Relaxed structures: P42/mnm MgF2(100) on P63/mmc LiNbO2(0001)

5 cells of MgF2(100) on 10 of LiNbO2(0001), with [012] along [4-510]; the film is strained by +3.9% and +0.7% in the plane and −2.5% along its normal. The learned potential PET-MAD placed the film on the substrate, for up to three pairs of terminations. DFT then relaxed up to 6 Å on each side of the interface, with the rest of the substrate held and the rest of the film rigid, and the same atoms of each slab alone.

The interface (80 F, 40 Li, 40 Mg, 40 Nb and 80 O atoms), relaxed in r2SCAN+rVV10:
280
Lattice="-1.4481 -7.5244 0 8.6884 -5.0163 0 0 0 53.76" pbc="T T F"
Li 5.837 -10.01 7.095
Li -1.404 -7.502 7.095
Li 4.388 -7.502 7.095
Li 2.94 -4.994 7.095
Li 1.492 -2.486 7.095
O 5.822 -11.689 7.929
O 4.374 -9.181 7.929
O 2.926 -6.673 7.929
O 1.478 -4.165 7.929
O 0.03 -1.656 7.929
O 7.221 -9.209 8.003
O -0.019 -6.701 8.003
O 5.773 -6.701 8.003
O 4.325 -4.193 8.003
O 2.877 -1.685 8.003
Nb 7.253 -10.864 9.316
Nb 0.013 -8.356 9.316
Nb 2.886 -8.367 9.254
Nb 5.805 -8.356 9.316
Nb 1.438 -5.859 9.254
Nb 7.23 -5.859 9.254
Nb 4.357 -5.847 9.316
Nb -0.01 -3.351 9.254
Nb 5.782 -3.351 9.254
Nb 2.909 -3.339 9.316
O 1.465 -9.188 10.627
O 4.333 -9.203 10.592
O 7.257 -9.188 10.627
O 0.017 -6.68 10.627
O 2.885 -6.695 10.592
O 5.809 -6.68 10.627
O 1.437 -4.187 10.592
O 4.361 -4.172 10.627
O 7.229 -4.187 10.592
O -0.012 -1.679 10.592
Li 2.909 -10.027 11.86
Li 5.793 -10.038 11.867
Li 1.461 -7.519 11.86
Li 4.345 -7.53 11.867
Li 7.253 -7.519 11.86
Li 0.013 -5.011 11.86
Li 2.896 -5.022 11.867
Li 5.805 -5.011 11.86
Li 1.448 -2.514 11.867
Li 0 -0.006 11.867
O 7.24 -10.869 13.13
O 2.896 -8.361 13.13
O 5.792 -8.36 13.13
O 1.448 -5.852 13.13
O 4.344 -5.852 13.13
O 7.24 -5.852 13.13
O 0 -3.344 13.13
O 2.896 -3.344 13.13
O 5.792 -3.344 13.13
O 1.448 -0.836 13.13
Nb 4.344 -9.197 14.454
Nb 7.24 -9.196 14.454
Nb 0 -6.688 14.454
Nb 2.896 -6.688 14.454
Nb 5.792 -6.688 14.454
Nb 1.448 -4.18 14.454
Nb 4.344 -4.18 14.454
Nb 7.24 -4.18 14.454
Nb 0 -1.672 14.454
Nb 2.896 -1.672 14.454
O 7.24 -10.869 15.778
O 2.896 -8.361 15.778
O 5.792 -8.36 15.778
O 1.448 -5.852 15.778
O 4.344 -5.852 15.778
O 7.24 -5.852 15.778
O 0 -3.344 15.778
O 2.896 -3.344 15.778
O 5.792 -3.344 15.778
O 1.448 -0.836 15.778
Li 5.792 -10.033 17.046
Li 1.448 -7.524 17.046
Li 4.344 -7.524 17.046
Li 7.24 -7.524 17.046
Li 0 -5.016 17.046
Li 2.896 -5.016 17.046
Li 5.792 -5.016 17.046
Li 1.448 -2.508 17.046
Li 4.344 -2.508 17.046
Li 0 0 17.046
O 4.344 -9.197 18.314
O 7.24 -9.196 18.314
O 0 -6.688 18.314
O 2.896 -6.688 18.314
O 5.792 -6.688 18.314
O 1.448 -4.18 18.314
O 4.344 -4.18 18.314
O 7.24 -4.18 18.314
O 0 -1.672 18.314
O 2.896 -1.672 18.314
Nb 7.24 -10.869 19.637
Nb 2.896 -8.361 19.637
Nb 5.792 -8.36 19.637
Nb 1.448 -5.852 19.637
Nb 4.344 -5.852 19.637
Nb 7.24 -5.852 19.637
Nb 0 -3.344 19.637
Nb 2.896 -3.344 19.637
Nb 5.792 -3.344 19.637
Nb 1.448 -0.836 19.637
O 4.344 -9.197 20.961
O 7.24 -9.196 20.961
O 0 -6.688 20.961
O 2.896 -6.688 20.961
O 5.792 -6.688 20.961
O 1.448 -4.18 20.961
O 4.344 -4.18 20.961
O 7.24 -4.18 20.961
O 0 -1.672 20.961
O 2.896 -1.672 20.961
Li 2.904 -10.028 22.234
Li 5.781 -10.032 22.233
Li 1.457 -7.521 22.234
Li 4.335 -7.526 22.239
Li 7.243 -7.517 22.231
Li 0.004 -5.009 22.229
Li 2.886 -5.025 22.237
Li 5.798 -5.009 22.231
Li 8.68 -5.021 22.228
Li 1.44 -2.512 22.234
O 4.348 -10.854 23.51
O 7.228 -10.868 23.483
O 5.776 -8.358 23.493
O 2.903 -8.35 23.527
O 4.326 -5.858 23.5
O 1.46 -5.848 23.514
O 7.243 -5.844 23.509
O 0.006 -3.338 23.51
O 2.884 -3.349 23.492
O 1.436 -0.845 23.485
Nb 5.8 -11.692 24.838
Nb 7.229 -9.194 24.8
Nb -0.013 -6.692 24.788
Nb 5.781 -6.685 24.805
Nb 1.454 -4.174 24.847
Nb 4.334 -4.179 24.8
Nb 0.002 -1.664 24.844
Nb 2.885 -1.677 24.807
Nb 4.351 -9.181 24.857
Nb 2.9 -6.682 24.868
O 7.266 -10.852 26.097
O 0.007 -8.353 26.075
O 5.827 -8.331 26.089
O 1.399 -5.879 26.149
O 4.375 -5.826 26.113
O 5.772 -3.351 26.135
O 2.92 -3.326 26.106
O 2.842 -8.389 26.192
O 7.197 -5.854 26.16
O -0.035 -3.368 26.163
Li -0.003 -5.049 27.048
Li 1.324 -7.536 27.115
Li 7.236 -7.499 27.136
Li 5.744 -4.965 27.077
Li 4.351 -2.599 27.138
F 4.982 -3.883 28.776
F 0.461 -7.815 28.856
F 7.966 -7.29 28.924
F 5.754 -9.233 29.015
F 2.502 -5.805 29.009
Mg 0.94 -1.706 29.775
Mg 5.03 -10.753 29.881
Mg 4.106 -5.255 29.861
Mg 7.308 -8.759 29.995
Mg 1.879 -7.271 30.034
F 5.975 -5.011 30.734
F 0.504 -3.498 30.712
F 6.869 -10.562 30.775
F 1.335 -9.05 30.781
F 3.72 -7.029 30.786
F 0.019 -0.709 31.22
F 4.052 -9.756 31.263
F 6.397 -7.737 31.343
F 0.878 -6.239 31.32
F 3.212 -4.222 31.261
Mg 4.615 -8.052 32.188
Mg -0.895 -6.552 32.178
Mg 6.923 -6.019 32.157
Mg 1.42 -4.514 32.151
Mg 3.734 -2.535 32.175
F -0.36 -4.827 33.048
F 2.83 -8.355 33.058
F 5.155 -6.342 33.073
F 7.471 -4.344 33.061
F 1.967 -2.845 33.07
F 5.583 -9.115 33.537
F 0.081 -7.606 33.534
F 7.909 -7.091 33.526
F 2.4 -5.592 33.523
F 4.721 -3.589 33.531
Mg 5.043 -10.801 34.426
Mg 7.36 -8.794 34.426
Mg 1.857 -7.289 34.426
Mg 4.174 -5.283 34.426
Mg 0.989 -1.771 34.426
F 6.822 -10.496 35.305
F 1.319 -8.991 35.305
F 3.636 -6.985 35.305
F 5.953 -4.978 35.305
F 0.451 -3.473 35.305
F 4.071 -9.744 35.782
F 6.388 -7.737 35.782
F 0.885 -6.232 35.782
F 3.202 -4.226 35.782
F 0.017 -0.714 35.782
Mg 4.608 -8.042 36.66
Mg -0.895 -6.537 36.66
Mg 6.925 -6.036 36.66
Mg 1.422 -4.531 36.66
Mg 3.739 -2.524 36.66
F 2.829 -8.347 37.541
F 5.146 -6.34 37.541
F -0.357 -4.835 37.541
F 7.463 -4.334 37.541
F 1.96 -2.829 37.541
F 5.582 -9.1 38.014
F 0.079 -7.595 38.014
F 7.899 -7.094 38.014
F 2.396 -5.589 38.014
F 4.713 -3.582 38.014
Mg 5.043 -10.801 38.897
Mg 7.36 -8.794 38.897
Mg 1.857 -7.289 38.897
Mg 4.174 -5.283 38.897
Mg 0.989 -1.771 38.897
F 6.822 -10.496 39.776
F 1.319 -8.991 39.776
F 3.636 -6.985 39.776
F 5.953 -4.978 39.776
F 0.451 -3.473 39.776
F 4.071 -9.744 40.252
F 6.388 -7.737 40.252
F 0.885 -6.232 40.252
F 3.202 -4.226 40.252
F 0.017 -0.714 40.252
Mg 4.608 -8.042 41.131
Mg -0.895 -6.537 41.131
Mg 6.925 -6.036 41.131
Mg 1.422 -4.531 41.131
Mg 3.739 -2.524 41.131
F 2.835 -8.355 42.029
F 5.152 -6.348 42.029
F -0.351 -4.843 42.029
F 7.469 -4.342 42.029
F 1.966 -2.837 42.029
F 5.582 -9.102 42.495
F 0.08 -7.597 42.495
F 7.899 -7.095 42.495
F 2.397 -5.59 42.495
F 4.713 -3.584 42.495
Mg 5.041 -10.8 43.385
Mg 7.358 -8.793 43.385
Mg 1.855 -7.289 43.385
Mg 4.172 -5.282 43.385
Mg 0.986 -1.771 43.385
F 6.824 -10.5 44.274
F 1.321 -8.995 44.274
F 3.638 -6.988 44.274
F 5.955 -4.982 44.274
F 0.452 -3.477 44.274
F 4.127 -9.799 44.813
F 6.444 -7.793 44.813
F 0.941 -6.288 44.813
F 3.258 -4.281 44.813
F 0.072 -0.77 44.813
Mg 4.568 -7.989 45.665
Mg -0.934 -6.485 45.665
Mg 6.885 -5.983 45.665
Mg 1.383 -4.478 45.665
Mg 3.699 -2.472 45.665
F 3.035 -8.563 46.647
F 5.352 -6.556 46.647
F -0.151 -5.051 46.647
F 7.669 -4.55 46.647
F 2.166 -3.045 46.647

The strained slab of P42/mnm MgF2(100) alone (80 F and 40 Mg atoms), relaxed in r2SCAN+rVV10:
120
Lattice="-1.4481 -7.5244 0 8.6884 -5.0163 0 0 0 32" pbc="T T F"
F 5.767 -9.296 7.154
F 0.264 -7.791 7.153
F 8.084 -7.289 7.154
F 2.581 -5.785 7.153
F 4.898 -3.778 7.154
Mg 4.991 -10.738 8.117
Mg 7.308 -8.732 8.117
Mg 1.806 -7.227 8.117
Mg 4.123 -5.22 8.117
Mg 0.937 -1.709 8.117
F 6.87 -10.542 8.968
F 1.367 -9.037 8.968
F 3.684 -7.031 8.968
F 6.001 -5.025 8.968
F 0.498 -3.52 8.968
F 4.067 -9.739 9.513
F 6.384 -7.733 9.513
F 0.881 -6.228 9.513
F 3.198 -4.221 9.513
F 0.012 -0.71 9.513
Mg 4.6 -8.031 10.39
Mg -0.903 -6.526 10.39
Mg 6.917 -6.025 10.39
Mg 1.414 -4.52 10.39
Mg 3.731 -2.514 10.39
F 2.824 -8.34 11.281
F 5.141 -6.333 11.281
F -0.362 -4.829 11.281
F 7.458 -4.327 11.281
F 1.955 -2.822 11.281
F 5.577 -9.095 11.753
F 0.074 -7.591 11.753
F 7.894 -7.089 11.753
F 2.391 -5.584 11.753
F 4.708 -3.578 11.753
Mg 5.034 -10.79 12.647
Mg 7.351 -8.784 12.647
Mg 1.848 -7.279 12.647
Mg 4.165 -5.272 12.647
Mg 0.979 -1.761 12.647
F 6.812 -10.486 13.527
F 1.31 -8.981 13.527
F 3.627 -6.974 13.527
F 5.944 -4.968 13.527
F 0.441 -3.463 13.527
F 4.062 -9.733 14.003
F 6.379 -7.727 14.003
F 0.876 -6.222 14.003
F 3.193 -4.215 14.003
F 0.007 -0.704 14.003
Mg 4.598 -8.032 14.882
Mg -0.904 -6.527 14.882
Mg 6.915 -6.025 14.882
Mg 1.413 -4.52 14.882
Mg 3.729 -2.514 14.882
F 2.82 -8.336 15.762
F 5.136 -6.33 15.762
F -0.366 -4.825 15.762
F 7.453 -4.323 15.762
F 1.951 -2.818 15.762
F 5.572 -9.09 16.235
F 0.069 -7.585 16.235
F 7.889 -7.083 16.235
F 2.386 -5.578 16.235
F 4.703 -3.572 16.235
Mg 5.034 -10.79 17.118
Mg 7.351 -8.784 17.118
Mg 1.848 -7.279 17.118
Mg 4.165 -5.272 17.118
Mg 0.979 -1.761 17.118
F 6.812 -10.486 17.997
F 1.31 -8.981 17.997
F 3.627 -6.974 17.997
F 5.944 -4.968 17.997
F 0.441 -3.463 17.997
F 4.062 -9.733 18.474
F 6.379 -7.727 18.474
F 0.876 -6.222 18.474
F 3.193 -4.215 18.474
F 0.007 -0.704 18.474
Mg 4.598 -8.032 19.352
Mg -0.904 -6.527 19.352
Mg 6.915 -6.025 19.352
Mg 1.413 -4.52 19.352
Mg 3.729 -2.514 19.352
F 2.825 -8.344 20.25
F 5.142 -6.338 20.25
F -0.36 -4.833 20.25
F 7.459 -4.331 20.25
F 1.957 -2.826 20.25
F 5.573 -9.091 20.716
F 0.07 -7.586 20.716
F 7.89 -7.085 20.716
F 2.387 -5.58 20.716
F 4.704 -3.573 20.716
Mg 5.031 -10.79 21.606
Mg 7.348 -8.783 21.606
Mg 1.846 -7.278 21.606
Mg 4.163 -5.272 21.606
Mg 0.977 -1.76 21.606
F 6.814 -10.489 22.495
F 1.312 -8.984 22.495
F 3.628 -6.978 22.495
F 5.945 -4.971 22.495
F 0.443 -3.467 22.495
F 4.117 -9.789 23.034
F 6.434 -7.782 23.034
F 0.931 -6.277 23.034
F 3.248 -4.271 23.034
F 0.062 -0.759 23.034
Mg 4.559 -7.979 23.887
Mg -0.944 -6.474 23.887
Mg 6.876 -5.973 23.887
Mg 1.373 -4.468 23.887
Mg 3.69 -2.461 23.887
F 3.025 -8.552 24.868
F 5.342 -6.546 24.868
F -0.16 -5.041 24.868
F 7.659 -4.539 24.868
F 2.157 -3.034 24.868
